Relaxed structures: amorphous As25Ga15S60

A learned potential made each cell by melting and quenching, and set its density. DFT then relaxed only the atoms.

A cell of the glass (20 As, 12 Ga and 48 S atoms), relaxed in r2SCAN-D3:
80
Lattice="12.7193 0 0 0 12.7193 0 0 0 12.7193" pbc="T T T"
S 1.167 6.686 0.281
S 12.218 9.884 0.317
S 5.722 2.511 0.83
S 8.388 3.883 0.961
As 7.607 6.005 0.982
As 1.385 8.815 1.04
S 3.738 1.846 1.165
Ga 4.392 12.262 1.534
S 0.31 0.645 1.749
S 9.091 0.738 1.921
S 12.168 2.461 2.098
S 6.161 8.827 2.096
S 9.66 8.77 2.392
S 2.556 11.284 2.376
As 11.58 10.163 2.464
As 7.738 10.423 2.452
Ga 7.011 1.46 2.596
As 10.138 2.331 3.099
S 0.369 8.629 3.073
S 5.795 12.435 3.268
As 1.846 0.417 3.443
S 4.846 5.598 3.544
S 7.471 3.176 3.961
Ga 5.911 7.573 3.956
Ga 9.28 8.81 4.66
S 7.95 10.612 4.672
S 0.275 6.147 5.005
S 7.921 6.964 5.035
S 0.703 11.932 5.014
S 10.229 0.899 5.06
As 5.912 4.317 5.104
S 4.441 8.956 5.148
As 4.375 2.418 5.415
S 0.717 2.555 5.477
S 10.014 4.296 5.719
As 3.078 7.426 5.796
S 11.188 9.285 5.775
Ga 12.238 4.354 6.145
As 12.373 0.772 6.224
As 6.347 1.018 6.188
As 12.379 7.53 6.666
S 1.624 8.82 6.712
As 9.681 2.426 6.893
Ga 7.325 7.377 7.217
S 7.506 2.603 7.417
S 3.623 3.239 7.364
S 7.072 9.579 7.635
S 5.415 6.242 7.691
S 5.243 12.595 7.756
S 9.521 12.136 8.311
S 12.408 4.769 8.4
As 9.184 9.915 8.432
Ga 3.723 1.337 8.499
S 9.087 6.854 8.622
As 10.294 4.44 8.864
S 1.794 0.237 9.104
As 4.422 7.646 9.138
S 2.914 6.103 9.662
As 0.132 1.692 9.814
As 0.368 10.008 9.874
S 12.245 8.018 9.95
S 6.866 4.554 10.394
S 8.009 9.951 10.439
Ga 9.834 12.496 10.545
S 4.46 2.125 10.62
Ga 8.064 7.496 10.564
S 8.131 1.362 10.84
S 2.288 9.635 10.82
Ga 1.561 7.384 10.932
S 10.683 4.065 10.968
S 5.792 7.602 11.145
S 11.913 0.236 11.26
S 1.338 2.88 11.354
Ga 8.555 3.53 11.501
As 2.727 1.147 11.713
Ga 6.116 0.929 11.755
S 9.4 10.646 11.797
As 5.703 5.486 12.051
S 5.362 11.649 12.323
S 9.166 6.964 12.391

A cell of the glass (20 As, 12 Ga and 48 S atoms), relaxed in r2SCAN-D3:
80
Lattice="12.7193 0 0 0 12.7193 0 0 0 12.7193" pbc="T T T"
S 3.731 4.02 0.13
Ga 4.738 11.083 0.289
S 9.113 1.771 0.51
As 11.728 3.905 0.473
S 7.491 5.983 0.453
S 6.608 9.8 0.542
S 1.536 0.946 0.643
S 2.83 9.922 0.586
Ga 2.228 2.942 1.408
As 9.444 6.339 1.527
S 5.153 0.194 1.615
S 0.59 4.426 1.955
As 7.553 11.022 2.132
Ga 6.169 5.877 2.246
S 4.297 7.231 2.22
Ga 8.331 2.878 2.323
S 6.117 3.55 2.404
S 9.32 9.536 2.532
S 9.864 4.471 2.764
S 0.268 8.019 2.788
As 3.66 0.173 3.354
S 3.058 2.373 3.591
As 2.36 6.571 3.718
S 8.457 1.493 4.109
S 6.58 10.25 4.103
S 7.366 6.546 4.188
As 11.504 7.029 4.263
S 12.059 1.804 4.515
Ga 5.271 3.075 4.495
As 8.382 9.012 4.455
Ga 0.699 9.386 4.635
As 11.496 12.307 4.646
S 5.354 0.578 4.85
S 0.923 11.613 4.777
S 4.174 5.347 5.066
S 0.096 5.351 5.122
As 5.394 7.289 5.111
S 2.602 8.228 5.188
As 8.618 3.347 5.364
S 11.594 8.688 5.785
S 6.609 3.463 6.343
As 10.845 2.085 6.397
S 4.032 10.609 6.613
S 10.79 12.64 6.845
As 4.736 12.663 7.11
Ga 11.991 5.248 7.223
S 9.753 5.761 7.234
S 5.864 7.25 7.379
S 6.893 12.325 7.627
S 12.121 3.037 7.9
S 9.15 9.739 8.048
As 2.377 6.505 8.182
Ga 4.59 9.091 8.204
Ga 7.689 8.181 8.625
S 12.418 10.326 8.694
S 0.247 6.421 8.869
S 8.476 3.217 9.219
S 2.701 8.489 9.22
As 10.857 8.819 9.295
S 5.363 2.303 9.435
As 9.733 5.208 9.414
S 3.464 5.148 9.625
S 2.257 1.415 9.669
Ga 6.58 11.615 9.738
S 6.127 9.363 9.901
S 8.199 6.645 10.174
S 11.576 0.425 10.732
As 6.83 3.411 10.658
S 4.534 11.926 10.784
As 12.488 11.084 10.86
S 8.297 12.349 11.001
As 3.931 1.501 11.09
S 0.239 3.832 11.21
Ga 0.719 1.542 11.338
S 10.672 9.811 11.351
Ga 2.25 5.078 11.522
As 7.314 1.182 12.168
S 1.583 7.068 12.415
S 10.908 5.923 12.552
As 3.59 7.925 12.646

A cell of the glass (20 As, 12 Ga and 48 S atoms), relaxed in r2SCAN-D3:
80
Lattice="12.7193 0 0 0 12.7193 0 0 0 12.7193" pbc="T T T"
S 7.355 7.522 0.042
As 5.597 8.906 0.218
S 1.287 1.94 0.278
S 7.927 0.709 0.372
Ga 3.399 5.302 0.46
Ga 9.987 1.771 0.692
S 4.254 12.228 0.666
Ga 3.415 1.637 0.994
As 11.236 5.979 1.036
S 11.334 12.619 1.031
As 6.425 3.708 1.263
S 6.721 1.526 1.789
S 10.734 8.179 1.78
Ga 8.372 8.003 2.045
S 9.779 3.329 2.324
S 3.819 5.701 2.617
S 7.55 9.965 2.777
S 12.481 5.578 2.885
Ga 12.279 12.676 3.146
S 3.747 2.141 3.183
As 5.035 3.959 3.34
S 1.728 12.12 3.253
As 5.626 8.948 3.374
S 8.222 6.32 3.565
As 11.729 7.53 3.771
S 11.537 10.696 3.942
S 4.501 10.765 4.006
S 12.389 2.045 4.144
As 0.992 10.187 4.239
As 10.199 2.702 4.421
S 9.564 0.558 4.536
As 7.297 0.452 4.703
As 9.808 6.601 5.104
S 6.399 8.404 5.541
S 2.356 4.152 5.565
S 9.525 8.739 5.855
S 6.714 2.218 5.984
Ga 5.546 10.544 5.992
S 2.814 7.562 6.167
S 7.546 11.569 6.234
S 2.92 0.527 6.332
As 1.564 2.254 6.298
S 0.751 10.535 6.485
Ga 4.961 7.155 6.702
S 5.534 4.988 6.783
Ga 1.901 5.694 7.225
S 12.415 5.989 7.389
Ga 2.453 9.522 7.523
S 10.775 11.2 7.719
As 9.139 3.642 7.773
As 10.618 8.924 7.832
S 4.374 10.736 7.835
S 10.66 2.008 7.991
As 6.555 1.371 8.128
S 1.163 2.44 8.425
Ga 2.928 0.913 8.605
S 4.687 2.331 8.912
S 5.495 7.521 8.941
As 8.847 11.291 8.897
As 5.261 5.095 8.975
S 9.644 5.465 9.115
S 7.661 2.973 9.329
S 2.915 5.314 9.267
S 8.869 9.103 9.346
As 11.849 5.257 9.477
S 1.789 8.907 9.561
Ga 3.428 7.536 9.952
Ga 10.777 1.377 10.187
S 2.753 12.282 10.384
S 12.512 12.596 10.448
S 11.764 7.192 10.683
S 9.375 12.311 10.775
S 5.765 10.126 11.042
As 4.887 12.267 11.275
S 10.614 3.008 11.673
S 3.906 7.384 12.192
S 1.347 4.962 12.268
S 4.626 3.4 12.544
As 0.403 6.967 12.493
As 0.651 12.572 12.541

A cell of the glass (20 As, 12 Ga and 48 S atoms), relaxed in r2SCAN-D3:
80
Lattice="12.7193 0 0 0 12.7193 0 0 0 12.7193" pbc="T T T"
S 0.556 6.617 0.011
S 10.003 7.634 0.404
S 7.569 0.563 0.497
S 1.754 10.041 0.508
S 5.83 4.08 0.621
Ga 2.508 7.879 0.603
As 1.196 1.074 0.751
As 7.37 5.71 0.82
S 1.937 3.316 1.035
As 11.06 9.558 1.108
Ga 9.587 12.597 1.303
Ga 7.423 2.679 1.373
S 3.267 0.255 1.485
S 8.996 4.315 1.495
As 11.526 6.517 1.627
As 5.598 8.315 2.219
S 9.365 10.535 2.172
S 10.796 1.456 2.324
As 2.581 10.818 2.424
S 3.545 7.371 2.523
As 0.336 3.541 2.841
S 12.041 8.352 2.798
S 6.899 6.596 2.901
S 0.595 11.46 3.274
Ga 3.673 1.249 3.641
S 6.717 2.118 3.552
S 1.076 5.448 3.641
S 4.92 3.087 3.662
As 6.202 11.533 3.808
S 5.806 9.308 4.231
As 9.851 1.464 4.387
S 1.571 2.218 4.453
S 4.364 12.283 4.944
S 11.035 3.312 5.081
Ga 0.522 12.681 5.197
S 10.45 6.626 5.318
S 7.904 11.521 5.304
S 11.007 12.576 5.5
Ga 1.769 4.447 5.567
As 8.636 8.174 5.639
As 9.292 4.68 5.774
S 3.636 5.621 6.037
S 2.911 8.94 6.083
S 7 6.804 6.444
S 7.872 2.235 6.765
S 12.113 9.592 6.921
S 1.76 12.547 7.014
As 12.678 6.632 7.088
Ga 7.797 0.026 7.224
S 0.321 4.454 7.307
As 2.62 7.172 7.29
Ga 1.547 10.35 7.351
S 8.982 8.897 7.792
S 9.709 4.944 7.977
As 9.948 12.24 8.518
S 5.95 12.436 8.519
Ga 9.051 2.897 8.553
As 7.637 7.247 8.581
S 10.985 1.511 8.772
S 5.683 8.523 9.062
S 12.048 6.953 9.153
As 12.046 9.297 9.16
As 5.896 2.606 9.295
S 5.331 4.889 9.539
S 1.499 9.739 9.53
Ga 6.24 10.722 9.847
S 1.941 4.323 10.092
S 7.906 2.663 10.451
As 8.813 12.468 10.79
S 4.479 1.975 10.898
S 8.279 10.33 10.865
Ga 11.86 1.557 11
As 3.949 4.222 11.181
S 1.295 0.797 11.282
S 3.506 7.232 11.374
As 5.43 8.346 11.42
S 4.722 10.485 11.495
S 11.391 3.559 11.827
Ga 0.722 4.428 11.943
S 10.764 12.378 11.946

A cell of the glass (20 As, 12 Ga and 48 S atoms), relaxed in r2SCAN-D3:
80
Lattice="12.7193 0 0 0 12.7193 0 0 0 12.7193" pbc="T T T"
S 8.422 3.959 0.087
As 12.126 6.14 0.169
S 10.035 7.032 0.277
As 10.44 9.243 0.612
S 4.024 11.896 0.812
S 8.286 9.759 1.001
S 5.901 2.068 1.464
S 11.99 4.465 1.618
As 4.23 6.717 1.631
As 0.287 0.03 1.664
Ga 1.283 3.385 1.744
As 1.378 9.541 1.784
S 6.351 6.207 1.863
S 10.753 12.491 1.851
S 0.479 7.567 2.443
S 3.104 4.457 2.699
S 4.695 8.531 2.901
S 0.588 1.705 3.109
As 4.856 3.065 3.218
S 3.032 9.558 3.467
S 9.716 8.389 3.787
As 5.343 12.498 3.949
Ga 10.718 11.752 3.967
S 3.732 1.398 4.21
Ga 11.966 8.466 4.187
S 0.011 10.678 4.529
As 8.858 10.264 4.629
S 7.143 0.922 4.769
S 10.639 4.165 4.877
S 6.672 6.075 5.349
S 10.267 0.758 5.576
As 11.969 2.595 5.641
S 2.772 6.189 5.678
S 2.126 4.236 5.946
S 4.98 11.622 6.023
S 12.036 7.329 6.079
As 7.389 7.889 6.306
Ga 4.858 6.365 6.73
S 9.793 10.193 6.748
As 6.047 0.758 6.756
Ga 9.943 4.497 7.02
Ga 1.295 7.45 6.995
As 0.348 10.563 6.966
S 2.276 9.466 7.124
S 1.059 12.699 7.06
S 8.038 3.239 7.186
S 5.609 8.406 7.459
As 10.011 12.263 7.513
S 11.693 3.117 7.887
Ga 1.17 4.03 8.048
S 7.706 12.426 8.134
S 9.567 6.361 8.2
S 4.763 4.898 8.422
As 7.16 4.299 8.935
S 1.008 6.171 8.913
Ga 2.1 0.443 9.027
S 2.339 2.637 9.317
S 4.272 12.463 9.358
Ga 11.42 6.59 9.456
S 6.171 2.544 9.938
S 4.121 10.478 9.948
Ga 7.796 1.024 10.087
S 11.952 8.717 10.085
S 8.489 9.693 10.243
As 4.585 6.388 10.363
S 9.889 1.704 10.584
As 9.294 3.862 10.788
S 6.699 6.911 10.84
S 11.475 4.75 10.938
As 10.569 10.21 11.01
S 1.104 12.12 10.966
Ga 2.95 10.872 11.819
S 4.441 4.772 11.882
As 7.054 10.178 11.865
S 7.144 12.604 12.022
As 0.304 1.249 12.141
As 4.905 0.894 12.446
Ga 6.611 5.313 12.498
S 2.112 2.469 12.58
S 2.35 8.826 12.643

A cell of the glass (20 As, 12 Ga and 48 S atoms), relaxed in r2SCAN-D3:
80
Lattice="12.7193 0 0 0 12.7193 0 0 0 12.7193" pbc="T T T"
S 1.541 2.671 0.069
Ga 11.536 10.542 0.104
Ga 9.331 4.152 0.352
Ga 1.243 0.408 0.454
Ga 12.274 3.757 0.588
As 5.629 10.919 0.647
Ga 4.716 7.667 0.756
S 9.856 9.312 0.899
S 6.625 2.769 1.223
S 10.535 2.565 1.35
S 12.088 12.328 1.281
S 6.47 8.985 1.384
S 8.328 5.853 1.635
S 0.127 5.539 1.779
As 6.158 4.852 1.91
S 2.876 0.099 2.092
S 2.805 10.79 2.166
S 3.038 7.523 2.268
S 5.852 12.017 2.731
S 3.422 4.06 3.012
Ga 6.841 1.46 3.06
S 12.691 8.712 3.112
S 8.887 0.456 3.262
Ga 1.236 4.534 3.395
As 7.796 11.246 3.694
As 3.835 6.113 3.87
Ga 8.732 6.087 3.897
As 11.19 10.014 4.074
Ga 1.481 10.033 4.157
S 0.022 2.752 4.344
As 10.535 3.483 4.437
S 10.892 5.718 4.524
S 8.186 8.114 4.82
S 5.858 1.988 5.029
S 1.791 6.147 4.986
S 7.208 4.96 5.142
S 12.613 11.406 5.052
S 3.319 9.59 5.347
As 5.031 12.638 5.478
S 6.955 11.442 5.839
As 10.741 8.158 5.913
As 8.632 1.336 6.406
S 2.772 2.705 6.442
As 7.131 6.803 6.446
S 10.177 3.046 6.624
As 0.571 2.425 6.722
Ga 2.325 4.905 6.902
S 0.031 8.092 6.984
S 9.849 9.623 7.421
S 2.173 12.28 7.389
As 2.707 10.061 7.516
S 0.226 4.425 7.658
S 9.96 12.683 7.725
S 8.82 6.165 7.812
As 4.332 0.093 7.924
S 3.762 6.27 7.918
S 7.428 1.885 8.273
S 4.749 10.596 8.337
As 11.904 9.487 8.559
Ga 9.122 7.919 9.18
As 8.269 12.714 9.201
S 3.913 3.362 10.04
As 10.21 3.872 10.031
S 11.218 7.949 10.035
As 3.849 5.664 10.094
S 11.331 1.865 10.254
As 1.705 3.332 10.42
S 7.521 8.654 10.456
S 1.662 5.552 10.784
S 10.484 11.269 10.803
S 8.279 3.543 11.162
As 9.681 0.694 11.263
S 2.311 11.976 11.475
S 3.804 8.789 11.629
S 11.126 5.125 11.765
Ga 8.634 9.998 11.867
S 0.443 9.009 12.215
S 7.285 11.821 12.229
As 2.276 10.076 12.528
S 5.399 5.64 12.695
